Relaxed surfaces of Zn19S18 (P-4m2)

Miller indices refer to the conventional cell with roughly a = 3.8 Å, c = 51.0 Å. A slab's termination, or an adsorbate's site, needn't be the most stable one. Unless it was free, the lattice is the bulk crystal's, which may come from another functional.

A (113) slab (72 S and 76 Zn atoms), relaxed in r2SCAN with the first 54 atoms held:
148
Lattice="5.3786 0 0 2.6893 51.7419 0 0 0 24.4356" pbc="T T F"
S 4.034 12.609 10.323
Zn 5.379 38.579 10.339
Zn 2.689 22.155 10.469
S 6.723 48.134 10.486
Zn 5.379 5.731 10.598
S 4.034 31.701 10.614
S 1.345 15.277 10.744
Zn 2.689 41.247 10.76
Zn 5.379 24.823 10.89
Zn 2.689 8.398 11.02
S 6.723 34.368 11.035
S 4.034 17.944 11.165
Zn 5.379 43.915 11.181
S 1.345 1.512 11.294
Zn 2.689 27.49 11.311
Zn 5.379 11.066 11.441
S 4.034 37.036 11.456
S 1.345 20.612 11.586
Zn 2.689 46.577 11.601
S 4.034 4.188 11.716
Zn 5.379 30.158 11.732
Zn 2.689 13.733 11.862
S 6.723 39.703 11.877
S 4.034 23.279 12.007
Zn 5.379 49.322 12.034
S 1.345 6.855 12.137
Zn 2.689 32.825 12.153
Zn 5.379 16.401 12.283
S 4.034 42.371 12.298
S 6.723 25.947 12.428
Zn 5.379 51.646 12.401
S 4.034 9.522 12.558
Zn 5.379 35.492 12.574
Zn 2.689 19.068 12.704
S 6.723 45.038 12.719
Zn 5.379 2.649 12.835
S 4.034 28.614 12.849
S 1.345 12.19 12.979
Zn 2.689 38.16 12.995
Zn 5.379 21.736 13.125
S 4.034 47.714 13.142
Zn 2.689 5.311 13.255
S 6.723 31.282 13.271
S 4.034 14.857 13.4
Zn 5.379 40.828 13.416
Zn 2.689 24.403 13.546
Zn 5.379 7.979 13.676
S 4.034 33.949 13.692
S 1.345 17.525 13.822
Zn 2.689 43.495 13.837
S 4.034 1.092 13.95
Zn 5.379 27.071 13.967
Zn 2.689 10.647 14.097
S 6.723 36.617 14.113
S 6.702 26.919 6.932
S 3.907 42.946 6.941
S 4.667 11.033 7.308
S 0.819 12.501 7.546
Zn 2.168 20.668 7.488
Zn 2.404 41.289 7.503
S 7.354 46.433 7.503
S 4.649 30.131 7.609
S 3.479 47.929 7.728
S 6.206 31.569 7.873
Zn 4.903 3.754 7.995
Zn 3.303 5.469 7.954
S 3.891 15.501 7.976
Zn 5.376 17.015 7.971
Zn 5.871 22.195 8.029
Zn 5.429 41.686 8.139
S 3.872 34.611 8.296
Zn 5.351 36.139 8.291
Zn 2.405 25.828 8.437
Zn 2.906 44.383 8.449
S 1.515 18.422 8.484
Zn 5.572 28.069 8.463
S 3.991 1.752 8.577
Zn 5.117 9.253 8.724
Zn 2.698 11.597 8.716
S 6.844 37.577 8.763
S 4.057 21.024 8.879
Zn 5.454 46.967 8.878
Zn 2.73 30.568 8.997
S 1.389 4.611 9.071
Zn 5.368 14.077 9.191
S 4.019 40.119 9.189
S 1.429 23.809 9.346
Zn 2.848 49.571 9.326
S 4.037 7.399 9.354
Zn 5.356 33.151 9.43
Zn 2.772 16.744 9.653
S 6.81 42.931 9.7
Zn 5.274 0.257 9.761
S 4.128 26.487 9.774
S 1.486 10.011 9.922
Zn 2.689 35.912 9.878
Zn 5.256 50.853 9.873
Zn 2.751 2.979 10.122
Zn 5.386 19.505 10.079
S 4.141 45.477 10.098
S 6.805 29.063 10.252
S 4.116 20.163 14.184
S 1.452 3.749 14.338
Zn 5.441 46.247 14.313
Zn 2.697 29.721 14.356
S 4.175 39.215 14.514
Zn 5.378 13.314 14.558
Zn 5.256 50.115 14.563
S 4.12 6.295 14.736
S 1.439 22.739 14.662
Zn 2.585 48.969 14.674
Zn 5.462 32.482 14.783
Zn 2.666 16.075 15.005
S 4.119 25.417 15.09
S 6.727 41.827 15.082
Zn 2.848 51.397 15.11
S 1.33 9.107 15.246
Zn 2.679 35.149 15.245
Zn 5.42 18.657 15.438
S 4.078 44.615 15.365
Zn 2.764 2.259 15.558
S 6.746 28.202 15.557
S 4.154 11.649 15.672
Zn 5.387 37.629 15.719
Zn 2.428 39.973 15.711
S 6.681 47.474 15.859
Zn 5.595 4.843 15.986
Zn 2.883 21.157 15.972
Zn 5.094 23.398 15.999
S 4.204 30.804 15.952
Zn 2.662 13.086 16.145
S 1.183 14.615 16.14
Zn 2.74 7.54 16.297
Zn 3.182 27.031 16.407
Zn 7.592 45.472 16.44
Zn 2.687 32.211 16.465
S 6.58 33.725 16.46
Zn 5.992 43.757 16.481
S 3.516 17.657 16.563
S 0.789 1.297 16.708
S 1.96 19.095 16.826
S 4.665 2.793 16.933
Zn 5.094 7.937 16.933
Zn 4.857 28.558 16.947
S 3.508 36.725 16.889
S 7.356 38.193 17.128
S 1.218 6.28 17.495
S 4.013 22.307 17.503

A (101) slab (54 S and 57 Zn atoms), relaxed in r2SCAN with the first 39 atoms held:
111
Lattice="3.8032 0 0 0 51.2504 0 0 0 25.0176" pbc="T T F"
S 1.902 23.855 10.462
Zn 0 27.895 10.763
Zn 1.902 3.521 10.856
S 1.902 29.241 10.863
S 0 4.863 10.956
Zn 0 33.281 11.164
Zn 1.902 8.902 11.256
S 1.902 34.628 11.264
S 0 10.249 11.356
Zn 0 38.667 11.564
Zn 1.902 14.289 11.657
S 1.902 40.014 11.665
S 0 15.635 11.757
Zn 0 44.054 11.965
Zn 1.902 19.675 12.058
S 1.902 45.399 12.065
S 0 21.021 12.158
Zn 0 49.513 12.371
Zn 0 0.609 12.546
Zn 1.902 25.061 12.459
S 0 26.407 12.559
S 1.902 2.02 12.651
Zn 1.902 30.447 12.859
Zn 0 6.068 12.952
S 0 31.793 12.96
S 1.902 7.414 13.052
Zn 1.902 35.833 13.26
Zn 0 11.454 13.353
S 0 37.179 13.36
S 1.902 12.801 13.453
Zn 1.902 41.219 13.661
Zn 0 16.84 13.754
S 0 42.566 13.761
S 1.902 18.187 13.854
Zn 1.902 46.6 14.062
Zn 0 22.226 14.155
S 0 47.96 14.163
S 1.902 23.573 14.255
Zn 0 27.613 14.555
S 1.902 29.695 6.922
S 0 5.473 6.957
S 1.902 34.999 7.348
Zn 1.902 4.402 7.407
S 0 10.617 7.438
Zn 0 28.63 7.354
S 1.902 40.372 7.748
S 0 15.992 7.84
Zn 0 33.905 7.81
Zn 1.902 9.52 7.901
S 1.902 45.753 8.144
S 0 21.4 8.239
Zn 0 39.268 8.215
Zn 1.902 14.885 8.308
S 0 26.705 8.612
Zn 0 44.638 8.614
S 1.902 2.509 8.672
Zn 1.902 20.268 8.708
Zn 0 1.249 8.99
Zn 1.902 30.738 9.034
Zn 0 6.369 9.123
Zn 1.902 25.571 9.088
S 0 32.064 9.16
S 1.902 7.695 9.271
Zn 1.902 36.093 9.405
Zn 0 11.71 9.493
S 0 37.438 9.569
S 1.902 13.057 9.662
Zn 1.902 41.467 9.796
Zn 0 17.085 9.888
Zn 0 50.389 9.93
S 0 42.818 9.971
S 1.902 18.447 10.053
Zn 1.902 46.812 10.194
Zn 0 22.434 10.308
S 0 48.185 10.385
S 1.902 28.968 14.591
S 0 4.556 14.698
Zn 1.902 3.192 14.804
S 1.902 34.313 15.036
Zn 1.902 8.572 15.14
S 0 9.936 15.131
Zn 0 32.946 15.053
Zn 0 38.347 15.439
S 1.902 39.705 15.442
Zn 1.902 13.973 15.53
S 0 15.326 15.533
Zn 0 43.757 15.839
S 1.902 45.105 15.843
Zn 1.902 19.394 15.943
S 0 20.727 15.936
Zn 0 49.412 16.2
Zn 0 0.523 16.278
Zn 0 6.133 16.339
Zn 1.902 30.514 16.258
Zn 1.902 24.996 16.353
S 0 26.271 16.363
S 1.902 1.813 16.548
Zn 0 11.544 16.748
Zn 1.902 35.917 16.655
S 0 31.55 16.882
S 1.902 7.165 16.967
Zn 0 16.947 17.146
Zn 1.902 41.322 17.054
S 0 36.944 17.276
S 1.902 12.567 17.369
Zn 1.902 46.809 17.385
Zn 0 22.445 17.489
S 0 42.342 17.672
S 1.902 17.959 17.765
S 0 47.83 17.962
S 1.902 23.429 18.098

A (102) slab (54 S and 57 Zn atoms), relaxed in r2SCAN with the first 39 atoms held:
111
Lattice="3.8032 0 0 0 51.672 0 0 0 24.9506" pbc="T T F"
S 0 48.269 10.457
Zn 0 11.361 10.732
Zn 1.902 24.996 10.839
S 1.902 12.696 10.931
Zn 0 38.631 10.945
S 0 26.332 11.037
S 1.902 39.967 11.144
Zn 1.902 3.072 11.421
Zn 0 16.703 11.527
S 0 4.404 11.619
Zn 1.902 30.338 11.634
S 1.902 18.039 11.726
Zn 0 43.974 11.74
S 0 31.674 11.832
S 1.902 45.309 11.939
Zn 1.902 8.41 12.215
Zn 0 22.045 12.322
S 0 9.745 12.414
Zn 1.902 35.68 12.429
S 1.902 23.381 12.521
Zn 0 49.388 12.546
S 0 37.016 12.627
Zn 0 0.044 12.893
Zn 1.902 13.752 13.01
S 1.902 1.444 13.101
Zn 0 27.387 13.117
S 0 15.088 13.209
Zn 1.902 41.023 13.224
S 1.902 28.723 13.316
S 0 42.358 13.423
Zn 0 5.458 13.698
Zn 1.902 19.094 13.805
S 1.902 6.794 13.897
Zn 0 32.73 13.912
S 0 20.43 14.004
Zn 1.902 46.36 14.018
S 1.902 34.065 14.111
S 0 47.709 14.219
Zn 0 10.801 14.494
S 1.902 13.41 7.032
S 0 27.036 7.144
S 1.902 40.673 7.256
Zn 0 12.318 7.394
Zn 1.902 25.943 7.51
S 0 5.343 7.638
Zn 0 39.582 7.621
S 1.902 18.677 7.808
S 0 32.312 7.915
Zn 1.902 4.221 8.003
S 1.902 45.987 8.078
Zn 0 17.538 8.198
Zn 1.902 31.172 8.305
S 0 10.302 8.501
Zn 0 44.854 8.459
S 1.902 23.929 8.62
S 0 37.565 8.729
Zn 1.902 9.14 8.892
Zn 0 22.762 9.018
S 1.902 2.26 9.128
Zn 1.902 36.399 9.125
Zn 1.902 14.31 9.217
Zn 0 27.943 9.323
Zn 0 0.989 9.394
S 0 15.628 9.426
Zn 1.902 41.591 9.431
S 1.902 29.264 9.534
S 0 42.906 9.644
Zn 0 5.964 9.899
Zn 1.902 19.551 9.965
S 1.902 7.318 10.132
Zn 0 33.187 10.071
S 0 20.918 10.218
Zn 1.902 46.904 10.215
S 1.902 34.554 10.326
Zn 0 50.526 10.272
S 1.902 12.142 14.618
S 0 25.734 14.733
Zn 1.902 24.35 14.759
S 1.902 39.371 14.843
Zn 0 37.983 14.864
S 0 3.84 15.335
Zn 1.902 2.509 15.377
Zn 0 16.111 15.404
S 1.902 17.444 15.448
Zn 1.902 29.746 15.514
S 0 31.079 15.556
Zn 0 43.379 15.61
S 1.902 44.727 15.675
Zn 1.902 8.059 16.125
S 0 9.325 16.192
Zn 0 21.599 16.251
Zn 1.902 13.572 16.398
S 1.902 22.862 16.407
Zn 1.902 35.234 16.356
Zn 0 48.994 16.4
Zn 0 27.194 16.488
S 0 36.498 16.515
Zn 1.902 40.831 16.594
Zn 0 51.346 16.598
S 1.902 0.923 16.935
Zn 0 5.416 17.031
S 0 14.544 17.094
Zn 1.902 18.981 17.173
S 1.902 28.168 17.19
Zn 0 32.617 17.279
S 0 41.812 17.294
Zn 1.902 46.295 17.356
S 1.902 6.352 17.718
S 0 19.904 17.865
S 1.902 33.54 17.971
S 0 47.264 18.011
